Relaxed structures from a DFT study of interstitial O at the Σ9 (221)[1-10] symmetric tilt grain boundary in CsCl-type NiAl

They can include metastable forms and reference structures, such as a clean host or a free molecule. Learned potentials proposed many of the starting structures, and made any amorphous part.

A periodic cell (Al84Ni84O), relaxed in r2SCAN with the first 21 atoms held:
169
Lattice="6.075 6.075 0 -6.075 6.075 0 0 0 27.7289" pbc="T T T"
Al -4.05 4.291 0.31
Al 0 4.291 0.31
Al 4.05 4.291 0.31
Ni 0 2.107 1.282
Ni -4.05 6.519 1.345
Ni 0 6.519 1.345
Ni 4.05 6.519 1.345
Ni -2.025 8.182 1.282
Ni 2.025 8.182 1.282
Ni -2.025 4.365 26.165
Ni 2.025 4.366 26.165
Ni 0 10.44 26.165
Ni -4.05 5.968 26.339
Ni 0 5.968 26.339
Ni 4.05 5.968 26.339
Al -2.025 2.268 27.45
Al 2.025 2.268 27.45
Al 0 8.343 27.45
Al 0 0.327 27.491
Al -2.025 6.402 27.491
Al 2.025 6.402 27.491
Al -2.025 5.588 2.282
Al 2.025 5.588 2.282
Al 0 11.663 2.282
Al -2.025 2.74 2.74
Al 2.024 2.74 2.74
Ni -4.051 4.207 2.736
Ni -0.002 4.207 2.737
Ni 4.047 4.207 2.736
Al -0.001 8.816 2.74
Ni 0 1.595 3.66
Ni -2.026 7.671 3.658
Ni 2.024 7.671 3.659
Al -4.05 6.267 4.004
Al 0 6.267 4.003
Al 4.05 6.267 4.003
Ni -2.026 4.816 4.53
Ni 2.023 4.817 4.53
Ni 0 10.893 4.53
Al 0 3.528 5.037
Al -2.025 9.605 5.034
Al 2.025 9.605 5.035
Ni -2.026 2.173 5.433
Ni 2.025 2.173 5.436
Ni -0.001 8.249 5.432
Al -2.024 6.887 5.949
Al 0.001 0.812 5.954
Al 2.025 6.888 5.95
Ni -4.047 5.552 6.408
Ni 0.001 5.551 6.406
Ni 4.05 5.552 6.404
Al -2.023 4.196 6.908
Al 2.024 4.197 6.91
Al 0.001 10.273 6.907
Ni 0.001 2.843 7.397
Ni -2.026 8.918 7.387
Ni 2.027 8.921 7.392
Al -4.051 7.583 7.841
Al 0 7.585 7.832
Al 4.051 7.583 7.833
Ni 0.002 0.152 8.364
Ni -2.025 6.227 8.35
Ni 2.024 6.23 8.357
Al -4.049 4.879 8.783
Al 0.001 4.877 8.785
Al 4.048 4.878 8.775
Ni -2.022 3.562 9.296
Ni 2.024 3.563 9.303
Ni 0.002 9.641 9.293
Al 0 2.145 9.774
Al -2.029 8.221 9.757
Al 2.025 8.225 9.768
Ni -0.002 6.869 10.148
Ni 4.045 6.865 10.149
Ni -4.053 6.861 10.169
Al -2.023 5.602 10.858
Al 2.019 5.606 10.866
Al -0.001 11.677 10.882
Ni -4.046 4.143 11.086
Ni 0 4.131 11.094
Ni 4.051 4.137 11.073
Al -2.025 2.827 11.636
Al 2.025 2.833 11.647
Al 0.005 8.892 11.624
Ni -2.025 7.8 12.238
Ni -0.006 1.73 12.288
Ni 2.032 7.81 12.29
Ni -4.046 6.204 12.5
Ni -0.006 6.208 12.468
Ni 4.055 6.213 12.459
Al -1.987 9.932 13.514
Al -0.014 3.822 13.578
Al -2.026 5.73 13.587
Al 2.027 5.774 13.597
Al 2.016 9.898 13.562
Al -0.007 11.85 13.629
Al -4.094 7.88 14.16
Al 0.075 7.888 14.16
Al 4.032 7.881 14.174
Ni -0.017 10.047 15.133
Ni -2.05 4.008 15.153
Ni 1.892 4.076 15.162
Ni -4.118 5.578 15.231
Ni 4.007 5.606 15.196
Ni -0.039 5.69 15.174
O -2.678 8.172 15.397
Al -0.054 0.485 16.143
Al -2.024 6.577 16.136
Al 2.016 6.567 16.15
Al -0.07 3.382 16.623
Ni 0.078 7.957 16.632
Ni 4.02 7.95 16.601
Al -1.984 9.438 16.613
Al 2.034 9.426 16.609
Ni 1.852 1.89 16.659
Ni -2.053 4.531 17.548
Ni 2.042 4.496 17.532
Ni 0.017 10.556 17.515
Al -4.066 5.898 17.891
Al -0.005 5.908 17.881
Al 4.051 5.9 17.88
Ni -0.001 1.293 18.388
Ni -2.022 7.311 18.43
Ni 2.038 7.32 18.42
Al -2.029 2.57 18.904
Al 2.027 2.564 18.934
Al -0.001 8.623 18.913
Ni -0.011 3.932 19.308
Ni -2.026 9.976 19.274
Ni 2.02 9.984 19.315
Al -2.033 5.274 19.848
Al 2.028 5.264 19.835
Al -0.007 11.351 19.814
Ni -4.059 6.615 20.296
Ni 0.009 6.604 20.297
Ni 4.045 6.613 20.274
Al -0.009 1.898 20.779
Al -2.027 7.971 20.792
Al 2.025 7.967 20.789
Ni -2.033 3.246 21.277
Ni 2.016 3.244 21.285
Ni 0 9.322 21.264
Al -4.058 4.583 21.715
Al -0.007 4.578 21.717
Al 4.046 4.579 21.702
Ni -2.031 5.942 22.243
Ni 2.013 5.937 22.232
Ni -0.008 12.016 22.221
Al -4.057 7.29 22.667
Al -0.004 7.294 22.666
Al 4.045 7.288 22.657
Ni -0.007 2.531 23.174
Ni -2.028 8.607 23.176
Ni 2.024 8.608 23.175
Al -0.004 10.025 23.643
Al -2.029 3.949 23.652
Al 2.021 3.949 23.652
Ni -4.055 5.302 24.032
Ni -0.006 5.304 24.03
Ni 4.045 5.304 24.022
Al -0.005 0.491 24.746
Al 2.022 6.567 24.749
Al -2.028 6.57 24.751
Ni -4.056 8.036 24.967
Ni -0.002 8.038 24.965
Ni 4.047 8.034 24.963
Al -0.002 3.268 25.515
Al -2.026 9.346 25.513
Al 2.024 9.343 25.515

A periodic cell (Al84Ni84O), relaxed in r2SCAN with the first 21 atoms held:
169
Lattice="6.075 6.075 0 -6.075 6.075 0 0 0 27.7289" pbc="T T T"
Al -4.05 4.291 0.31
Al 0 4.291 0.31
Al 4.05 4.291 0.31
Ni 0 2.107 1.282
Ni -4.05 6.519 1.345
Ni 0 6.519 1.345
Ni 4.05 6.519 1.345
Ni -2.025 8.182 1.282
Ni 2.025 8.182 1.282
Ni -2.025 4.365 26.165
Ni 2.025 4.366 26.165
Ni 0 10.44 26.165
Ni -4.05 5.968 26.339
Ni 0 5.968 26.339
Ni 4.05 5.968 26.339
Al -2.025 2.268 27.45
Al 2.025 2.268 27.45
Al 0 8.343 27.45
Al 0 0.327 27.491
Al -2.025 6.402 27.491
Al 2.025 6.402 27.491
Al -2.031 5.577 2.279
Al 2.019 5.583 2.276
Al -0.003 11.653 2.28
Al -2.032 2.734 2.743
Al 2.017 2.735 2.739
Ni -4.061 4.199 2.739
Ni -0.009 4.202 2.733
Ni 4.041 4.204 2.729
Al -0.009 8.809 2.742
Ni -0.007 1.584 3.656
Ni -2.039 7.657 3.651
Ni 2.01 7.661 3.657
Al -4.061 6.254 4.005
Al -0.013 6.258 4.001
Al 4.04 6.26 3.994
Ni -2.042 4.8 4.528
Ni 2.009 4.809 4.518
Ni -0.01 10.881 4.531
Al -0.018 3.519 5.029
Al -2.04 9.594 5.018
Al 2.007 9.587 5.041
Ni -2.037 2.156 5.433
Ni 2.006 2.165 5.424
Ni -0.022 8.234 5.439
Al -2.051 6.87 5.94
Al 2.004 6.875 5.948
Al -0.016 0.799 5.951
Ni -4.074 5.531 6.417
Ni -0.028 5.541 6.401
Ni 4.038 5.539 6.382
Al -2.056 4.175 6.904
Al 1.996 4.194 6.887
Al -0.023 10.251 6.918
Ni -0.027 2.838 7.388
Ni -2.063 8.905 7.357
Ni 1.994 8.892 7.408
Al -4.088 7.568 7.829
Al -0.04 7.569 7.837
Al 4.022 7.559 7.83
Ni -2.078 6.204 8.335
Ni -0.022 0.129 8.363
Ni 1.977 6.217 8.358
Al 4.017 4.864 8.742
Al -4.09 4.848 8.801
Al -0.051 4.876 8.777
Ni -2.064 3.527 9.287
Ni 1.969 3.57 9.251
Ni -0.036 9.612 9.338
Al -2.076 8.219 9.706
Al -0.038 2.122 9.757
Al 1.978 8.19 9.79
Ni 4.006 6.828 10.147
Ni -4.098 6.848 10.161
Ni -0.081 6.864 10.17
Al -2.075 5.533 10.849
Al 1.976 5.604 10.878
Al -0.035 11.646 10.894
Ni 3.976 4.134 11.018
Ni -0.043 4.125 11.068
Ni 1.983 10.156 11.111
Al -2.022 2.782 11.612
Al 1.971 2.848 11.582
Al -0.055 8.86 11.725
Ni -2.184 7.657 12.038
Ni 0.011 1.728 12.284
Ni 2.061 7.805 12.346
Ni -4.078 6.122 12.488
Ni 0.017 6.207 12.469
Ni 4.069 6.17 12.468
Al 3.863 3.873 13.465
O -0.563 9.215 13.54
Al 0.006 3.836 13.563
Al -1.98 5.824 13.631
Al 2.036 5.79 13.644
Al 2.205 9.935 13.584
Al 0.004 11.925 13.67
Al -4.084 7.885 14.134
Al 4.064 7.882 14.179
Al 0.315 7.807 14.264
Ni 2.075 3.978 15.138
Ni -1.956 4.006 15.155
Ni 0.045 5.642 15.227
Ni 4.085 5.65 15.195
Ni -3.985 5.688 15.192
Ni 0.12 10.131 15.224
Al 0.043 0.491 16.177
Al -1.969 6.612 16.157
Al 2.087 6.572 16.181
Al 0.05 3.351 16.62
Ni -4.003 7.967 16.596
Ni 0.059 7.966 16.638
Ni 4.108 7.965 16.617
Al 2.087 9.429 16.616
Al -1.978 9.443 16.66
Ni -1.976 4.511 17.526
Ni 2.065 4.499 17.532
Ni 0.059 10.574 17.557
Al -3.996 5.916 17.88
Al 0.044 5.902 17.891
Al 4.096 5.905 17.891
Ni 0.04 1.277 18.414
Ni -1.975 7.354 18.416
Ni 2.07 7.354 18.42
Al -1.984 2.574 18.911
Al 2.067 2.566 18.906
Al 0.043 8.645 18.936
Ni 0.042 3.921 19.317
Ni -1.983 10 19.318
Ni 2.07 10.005 19.309
Al -1.988 5.286 19.829
Al 2.061 5.282 19.829
Al 0.036 11.361 19.839
Ni -4.016 6.624 20.286
Ni 0.036 6.619 20.295
Ni 4.08 6.626 20.289
Al 0.031 1.902 20.789
Al -1.994 7.977 20.792
Al 2.055 7.98 20.792
Ni -1.998 3.257 21.269
Ni 2.055 3.254 21.271
Ni 0.027 9.331 21.289
Al -4.024 4.593 21.713
Al 0.025 4.588 21.715
Al 4.074 4.592 21.715
Ni -2.004 5.947 22.235
Ni 2.045 5.948 22.235
Ni 0.019 12.024 22.239
Al -4.029 7.298 22.663
Al 0.019 7.296 22.668
Al 4.068 7.3 22.663
Ni 0.015 2.537 23.177
Ni -2.011 8.613 23.179
Ni 2.039 8.616 23.177
Al -2.01 3.954 23.648
Al 2.04 3.953 23.648
Al 0.014 10.032 23.655
Ni -4.034 5.31 24.029
Ni 0.015 5.306 24.031
Ni 4.063 5.312 24.028
Al -2.014 6.571 24.749
Al 2.034 6.572 24.75
Al 0.011 0.498 24.751
Ni -4.042 8.039 24.966
Ni 0.007 8.04 24.968
Ni 4.056 8.039 24.966
Al 0.004 3.271 25.515
Al -2.021 9.348 25.515
Al 2.03 9.348 25.515

A slab (Al84Ni84O), relaxed in r2SCAN with the first 21 atoms held:
169
Lattice="6.075 6.075 0 -6.075 6.075 0 0 0 39.63" pbc="T T F"
Ni -2.024 4.349 16.581
Ni 2.026 4.349 16.581
Ni 0.001 10.424 16.581
Ni -4.049 5.957 16.733
Ni 0.001 5.957 16.733
Ni 4.051 5.957 16.733
Al -2.024 2.251 17.849
Al 2.026 2.251 17.849
Al 0.001 8.326 17.849
Al 0.001 0.313 17.891
Al -2.024 6.388 17.891
Al 2.026 6.388 17.891
Al -4.049 4.27 18.435
Al 0.001 4.27 18.435
Al 4.051 4.27 18.435
Ni 0.001 2.087 19.417
Ni -2.024 8.162 19.417
Ni 2.026 8.162 19.417
Ni -4.049 6.499 19.472
Ni 0.001 6.499 19.472
Ni 4.051 6.499 19.472
O -2.645 8.167 5.859
Al -0.108 0.552 6.477
Al -1.9 6.679 6.493
Al 2.03 6.654 6.514
Ni 1.839 1.923 6.982
Ni 4.029 8.015 7.014
Ni 0.096 8.037 7.103
Al -2.051 9.382 7.104
Al 2.054 9.401 7.223
Al -0.055 3.338 7.254
Ni -2.043 4.645 7.841
Ni -0.021 10.609 7.825
Ni 2.011 4.582 7.887
Al -4.078 5.933 8.218
Al 4.031 5.917 8.211
Al 0.03 5.955 8.261
Ni 0.011 1.231 8.785
Ni -2.007 7.288 8.846
Ni 2.057 7.319 8.867
Al -2.016 2.6 9.274
Al 2.01 2.572 9.269
Al 0 8.65 9.329
Ni -2.046 9.98 9.64
Ni -0.013 3.965 9.703
Ni 2.024 10.012 9.693
Al -2.03 5.281 10.226
Al 2.031 5.272 10.228
Al -0.008 11.341 10.19
Ni 4.064 6.617 10.644
Ni -4.049 6.618 10.66
Ni 0.009 6.619 10.708
Al -0.002 1.904 11.159
Al -2.03 7.984 11.181
Al 2.034 7.983 11.191
Ni -2.022 3.26 11.647
Ni 2.015 3.248 11.65
Ni 0.001 9.332 11.667
Al -4.051 4.593 12.102
Al -0.004 4.584 12.112
Al 4.043 4.586 12.085
Ni 2.011 5.949 12.632
Ni -2.028 5.957 12.632
Ni -0.011 12.021 12.606
Al -4.056 7.301 13.044
Al 4.047 7.3 13.038
Al -0.003 7.307 13.065
Ni -0.004 2.532 13.562
Ni -2.028 8.616 13.571
Ni 2.026 8.615 13.572
Al 2.02 3.948 14.037
Al -2.028 3.951 14.039
Al -0.004 10.031 14.043
Ni -4.054 5.317 14.409
Ni -0.009 5.309 14.418
Ni 4.038 5.313 14.402
Al -0.006 0.488 15.143
Al -2.028 6.567 15.149
Al 2.022 6.565 15.149
Ni -4.053 8.03 15.357
Ni -0.003 8.037 15.367
Ni 4.047 8.03 15.354
Al -0.001 3.271 15.899
Al -2.027 9.355 15.899
Al 2.026 9.353 15.9
Al -2.024 5.571 20.412
Al 2.026 5.571 20.412
Al 0.001 11.646 20.412
Al -2.025 2.72 20.874
Al 2.025 2.72 20.873
Ni -4.05 4.189 20.867
Ni -0.001 4.189 20.867
Ni 4.049 4.189 20.867
Al 0 8.795 20.873
Ni 0 1.576 21.796
Ni -2.025 7.651 21.797
Ni 2.024 7.651 21.796
Al -4.05 6.248 22.136
Al 0 6.248 22.136
Al 4.05 6.248 22.135
Ni -2.025 4.798 22.662
Ni 2.024 4.798 22.662
Ni 0 10.873 22.662
Al -0.001 3.51 23.168
Al -2.026 9.585 23.168
Al 2.024 9.585 23.168
Ni -2.026 2.152 23.573
Ni 2.024 2.152 23.573
Ni -0.001 8.227 23.574
Al -0.002 0.79 24.09
Al -2.027 6.865 24.09
Al 2.023 6.865 24.09
Ni -4.052 5.531 24.539
Ni -0.002 5.531 24.539
Ni 4.048 5.531 24.538
Al -2.028 4.177 25.045
Al 2.022 4.178 25.044
Al -0.003 10.253 25.044
Ni -0.003 2.823 25.523
Ni -2.028 8.898 25.522
Ni 2.022 8.899 25.522
Al -4.054 7.559 25.977
Al -0.004 7.559 25.977
Al 4.046 7.559 25.977
Ni -0.004 0.127 26.499
Ni -2.029 6.201 26.499
Ni 2.021 6.201 26.499
Al -4.055 4.856 26.919
Al -0.005 4.856 26.919
Al 4.045 4.856 26.919
Ni -2.03 3.549 27.432
Ni 2.02 3.549 27.432
Ni -0.005 9.624 27.432
Al -0.005 2.123 27.89
Al -2.03 8.198 27.89
Al 2.02 8.198 27.89
Ni -4.055 6.829 28.304
Ni -0.005 6.829 28.304
Ni 4.045 6.828 28.304
Al -2.03 5.579 29.068
Al 2.02 5.579 29.068
Al -0.005 11.654 29.068
Ni -4.054 4.117 29.227
Ni -0.004 4.117 29.227
Ni 4.046 4.118 29.227
Al -2.03 2.798 29.747
Al 2.02 2.798 29.747
Al -0.005 8.873 29.747
Ni -0.005 1.71 30.372
Ni -2.03 7.785 30.372
Ni 2.02 7.785 30.372
Ni -4.054 6.187 30.623
Ni -0.004 6.187 30.623
Ni 4.046 6.187 30.623
Al -0.004 3.774 31.683
Al -2.029 9.849 31.683
Al 2.021 9.848 31.683
Al -2.029 5.978 31.944
Al 2.021 5.978 31.944
Al -0.004 12.053 31.944
Al -4.055 7.883 32.301
Al -0.005 7.883 32.301
Al 4.045 7.883 32.301
Ni -2.03 4.002 33.119
Ni 2.02 4.002 33.119
Ni -4.053 5.576 33.133
Ni -0.003 5.576 33.133
Ni 4.047 5.575 33.133
Ni -0.005 10.077 33.119

A slab (Al84Ni84O), relaxed in r2SCAN with the first 21 atoms held:
169
Lattice="6.075 6.075 0 -6.075 6.075 0 0 0 39.63" pbc="T T F"
Ni -2.024 4.349 16.581
Ni 2.026 4.349 16.581
Ni 0.001 10.424 16.581
Ni -4.049 5.957 16.733
Ni 0.001 5.957 16.733
Ni 4.051 5.957 16.733
Al -2.024 2.251 17.849
Al 2.026 2.251 17.849
Al 0.001 8.326 17.849
Al 0.001 0.313 17.891
Al -2.024 6.388 17.891
Al 2.026 6.388 17.891
Al -4.049 4.27 18.435
Al 0.001 4.27 18.435
Al 4.051 4.27 18.435
Ni 0.001 2.087 19.417
Ni -2.024 8.162 19.417
Ni 2.026 8.162 19.417
Ni -4.049 6.499 19.472
Ni 0.001 6.499 19.472
Ni 4.051 6.499 19.472
O -4.051 6.723 5.866
Al 0.277 0.535 6.427
Al -2.303 6.61 6.426
Al 2.026 6.687 6.461
Ni -0.044 7.991 6.965
Ni 4.097 7.989 6.964
Ni 2.026 2.236 7.068
Al -0.055 3.352 7.234
Al -1.969 9.426 7.234
Al 2.026 9.356 7.242
Ni -2.055 4.606 7.876
Ni 2.026 4.602 7.859
Ni 0.031 10.68 7.876
Al -0.022 5.945 8.187
Al 4.072 5.945 8.187
Al -4.05 5.923 8.396
Ni 0.015 1.214 8.767
Ni -2.039 7.29 8.766
Ni 2.025 7.271 8.799
Al -2.026 2.564 9.25
Al 2.024 2.601 9.333
Al 0 8.639 9.252
Ni -0.03 3.958 9.69
Ni -1.995 10.032 9.691
Ni 2.025 9.954 9.727
Al -2.037 5.282 10.227
Al 2.025 5.275 10.216
Al 0.011 11.356 10.227
Ni -0.017 6.614 10.652
Ni 4.067 6.614 10.652
Ni -4.049 6.65 10.733
Al -0.006 1.913 11.161
Al 2.025 7.95 11.167
Al -2.019 7.988 11.161
Ni -2.033 3.243 11.632
Ni 0.008 9.319 11.632
Ni 2.025 3.262 11.668
Al -4.05 4.586 12.109
Al -0.008 4.591 12.101
Al 4.057 4.591 12.102
Ni 2.023 5.938 12.628
Ni -2.032 5.962 12.628
Ni 0.005 12.036 12.629
Al 0.001 7.3 13.04
Al 4.048 7.299 13.039
Al -4.05 7.316 13.072
Ni -0.009 2.541 13.569
Ni -2.017 8.616 13.57
Ni 2.025 8.605 13.558
Al -2.028 3.951 14.032
Al 2.025 3.953 14.047
Al 0.003 10.025 14.032
Ni -4.052 5.313 14.413
Ni -0.009 5.315 14.41
Ni 4.057 5.315 14.41
Al 0 0.492 15.149
Al -2.026 6.567 15.149
Al 2.025 6.563 15.146
Ni -4.051 8.037 15.37
Ni -0.001 8.031 15.354
Ni 4.048 8.032 15.354
Al -0.002 3.28 15.899
Al 2.025 9.348 15.896
Al -2.022 9.354 15.899
Al -2.024 5.57 20.412
Al 2.026 5.571 20.412
Al 0.001 11.645 20.412
Al -2.025 2.72 20.874
Al 2.025 2.72 20.874
Ni -4.051 4.189 20.867
Ni -0.001 4.188 20.867
Ni 4.049 4.188 20.867
Al 0 8.795 20.874
Ni -0.001 1.576 21.796
Ni -2.026 7.651 21.796
Ni 2.024 7.651 21.797
Al -4.05 6.247 22.136
Al 0 6.248 22.136
Al 4.05 6.247 22.136
Ni -2.025 4.797 22.662
Ni 2.025 4.797 22.661
Ni 0 10.872 22.662
Al -0.001 3.51 23.168
Al -2.025 9.585 23.168
Al 2.024 9.585 23.168
Ni -2.026 2.151 23.573
Ni 2.024 2.151 23.573
Ni -0.001 8.226 23.574
Al -0.001 0.789 24.09
Al -2.026 6.864 24.09
Al 2.024 6.864 24.09
Ni -4.052 5.53 24.538
Ni -0.002 5.53 24.538
Ni 4.048 5.53 24.538
Al -2.027 4.177 25.044
Al 2.023 4.177 25.044
Al -0.002 10.252 25.044
Ni -0.002 2.822 25.522
Ni -2.027 8.897 25.522
Ni 2.023 8.897 25.522
Al -4.053 7.558 25.977
Al -0.003 7.558 25.977
Al 4.047 7.558 25.977
Ni -0.003 0.125 26.499
Ni -2.028 6.2 26.499
Ni 2.022 6.2 26.499
Al -4.054 4.855 26.919
Al -0.004 4.855 26.919
Al 4.046 4.855 26.919
Ni -2.029 3.548 27.432
Ni 2.021 3.548 27.431
Ni -0.004 9.623 27.432
Al -0.005 2.121 27.889
Al -2.03 8.196 27.889
Al 2.021 8.196 27.889
Ni -4.054 6.827 28.304
Ni -0.004 6.827 28.304
Ni 4.046 6.827 28.304
Al -2.029 5.577 29.068
Al 2.021 5.577 29.068
Al -0.004 11.652 29.068
Ni -4.053 4.116 29.227
Ni -0.003 4.116 29.227
Ni 4.047 4.116 29.227
Al -2.029 2.797 29.747
Al 2.021 2.797 29.747
Al -0.004 8.871 29.747
Ni -0.004 1.708 30.372
Ni -2.029 7.783 30.372
Ni 2.021 7.783 30.372
Ni -4.053 6.185 30.623
Ni -0.003 6.185 30.623
Ni 4.047 6.185 30.623
Al -0.004 3.772 31.683
Al -2.029 9.847 31.683
Al 2.021 9.847 31.683
Al -2.028 5.976 31.944
Al 2.022 5.976 31.944
Al -0.003 12.051 31.944
Al -4.055 7.881 32.301
Al -0.005 7.881 32.301
Al 4.045 7.881 32.301
Ni -2.03 4 33.119
Ni 2.02 4 33.119
Ni -4.053 5.574 33.133
Ni -0.003 5.574 33.133
Ni 4.047 5.574 33.133
Ni -0.005 10.075 33.119

A slab (Al84Ni84O), relaxed in r2SCAN with the first 21 atoms held:
169
Lattice="6.075 6.075 0 -6.075 6.075 0 0 0 39.63" pbc="T T F"
Ni -2.024 4.349 16.581
Ni 2.026 4.349 16.581
Ni 0.001 10.424 16.581
Ni -4.049 5.957 16.733
Ni 0.001 5.957 16.733
Ni 4.051 5.957 16.733
Al -2.024 2.251 17.849
Al 2.026 2.251 17.849
Al 0.001 8.326 17.849
Al 0.001 0.313 17.891
Al -2.024 6.388 17.891
Al 2.026 6.388 17.891
Al -4.049 4.27 18.435
Al 0.001 4.27 18.435
Al 4.051 4.27 18.435
Ni 0.001 2.087 19.417
Ni -2.024 8.162 19.417
Ni 2.026 8.162 19.417
Ni -4.049 6.499 19.472
Ni 0.001 6.499 19.472
Ni 4.051 6.499 19.472
Al 0.001 0.61 6.496
Al -2.023 6.685 6.496
Al 2.027 6.685 6.496
Ni -4.048 8.02 7.012
Ni 0.002 8.02 7.012
Ni 4.052 8.02 7.013
Al 0.001 3.304 7.236
Al -2.024 9.379 7.235
Al 2.026 9.379 7.235
Ni -2.024 4.577 7.859
Ni 2.026 4.577 7.859
Ni 0.001 10.652 7.859
Al -4.049 5.936 8.208
Al 0.001 5.936 8.207
Al 4.051 5.936 8.208
Ni 0.001 1.225 8.837
Ni -2.024 7.299 8.836
Ni 2.026 7.299 8.836
Al -2.025 2.574 9.283
Al 2.025 2.574 9.283
Al 0 8.649 9.282
Ni 0 3.94 9.694
Ni -2.024 10.015 9.693
Ni 2.025 10.015 9.693
Al -2.025 5.277 10.21
Al 2.025 5.277 10.21
Al 0 11.352 10.21
Ni -4.05 6.618 10.671
Ni 0 6.618 10.671
Ni 4.05 6.618 10.672
Al 0 1.907 11.176
Al -2.025 7.981 11.176
Al 2.025 7.981 11.176
Ni -2.025 3.257 11.644
Ni 2.025 3.257 11.644
Ni 0 9.332 11.644
Al -4.05 4.59 12.102
Al 0 4.591 12.102
Al 4.05 4.59 12.102
Ni -2.026 5.953 12.623
Ni 2.024 5.953 12.623
Ni -0.001 12.028 12.623
Al -4.05 7.306 13.047
Al 0 7.306 13.047
Al 4.05 7.306 13.047
Ni -0.001 2.539 13.567
Ni -2.026 8.614 13.567
Ni 2.024 8.614 13.567
Al -2.025 3.953 14.038
Al 2.025 3.952 14.038
Al 0 10.027 14.037
Ni -4.052 5.316 14.409
Ni -0.001 5.316 14.409
Ni 4.049 5.316 14.408
Al -0.001 0.491 15.147
Al -2.026 6.566 15.147
Al 2.024 6.566 15.147
Ni -4.051 8.033 15.359
Ni -0.001 8.033 15.359
Ni 4.049 8.033 15.359
Al 0 3.279 15.897
Al -2.025 9.353 15.898
Al 2.025 9.354 15.898
Al -2.025 5.572 20.413
Al 2.025 5.572 20.413
Al 0 11.647 20.412
Al -2.026 2.721 20.873
Al 2.024 2.721 20.874
Ni -4.052 4.19 20.868
Ni -0.002 4.19 20.867
Ni 4.048 4.189 20.867
Al -0.001 8.796 20.874
Ni -0.003 1.578 21.797
Ni -2.027 7.653 21.797
Ni 2.023 7.653 21.797
Al -4.051 6.25 22.135
Al -0.002 6.25 22.136
Al 4.048 6.249 22.136
Ni -2.028 4.801 22.664
Ni 2.023 4.801 22.664
Ni -0.002 10.876 22.663
Al -0.003 3.512 23.167
Al -2.027 9.588 23.168
Al 2.021 9.588 23.169
Ni -2.029 2.153 23.572
Ni 2.022 2.153 23.573
Ni -0.003 8.229 23.575
Al -0.004 0.792 24.089
Al -2.028 6.867 24.091
Al 2.021 6.867 24.091
Ni -4.054 5.534 24.54
Ni -0.005 5.532 24.539
Ni 4.045 5.534 24.54
Al -2.031 4.178 25.043
Al 2.02 4.178 25.044
Al -0.005 10.254 25.046
Ni -0.006 2.822 25.518
Ni -2.03 8.899 25.523
Ni 2.019 8.899 25.523
Al -4.056 7.563 25.98
Al -0.007 7.559 25.98
Al 4.043 7.563 25.98
Ni -0.007 0.134 26.496
Ni -2.032 6.201 26.5
Ni 2.019 6.201 26.499
Al -4.061 4.858 26.921
Al -0.008 4.853 26.918
Al 4.045 4.858 26.921
Ni -2.037 3.559 27.428
Ni 2.02 3.559 27.428
Ni -0.008 9.621 27.435
Al -0.009 2.131 27.891
Al -2.032 8.199 27.889
Al 2.014 8.199 27.889
Ni -4.054 6.83 28.311
Ni -0.009 6.819 28.308
Ni 4.036 6.83 28.311
Al -0.009 11.653 29.041
Al -2.035 5.582 29.077
Al 2.016 5.582 29.077
Ni -4.064 4.117 29.232
Ni -0.008 4.133 29.236
Ni 4.047 4.117 29.232
Al -2.033 2.809 29.726
Al 2.014 2.809 29.725
Al -0.009 8.859 29.751
Ni -0.009 1.73 30.388
Ni -2.05 7.787 30.374
Ni 2.031 7.787 30.374
Ni -4.072 6.182 30.631
Ni 4.054 6.181 30.632
Ni -0.009 6.192 30.65
Al -0.009 3.767 31.706
Al -2.024 9.865 31.7
Al 2.005 9.865 31.7
Al -0.009 12.039 31.857
Al -2.057 5.982 31.967
Al 2.038 5.983 31.968
Al -4.011 7.923 32.252
Al -0.012 7.873 32.323
Al 3.992 7.923 32.253
Ni -2.066 4.01 33.128
Ni 2.047 4.01 33.128
Ni -0.009 5.57 33.132
Ni -0.011 10.024 33.127
Ni -4.114 5.633 33.193
Ni 4.094 5.634 33.192
O -0.01 11.827 33.679
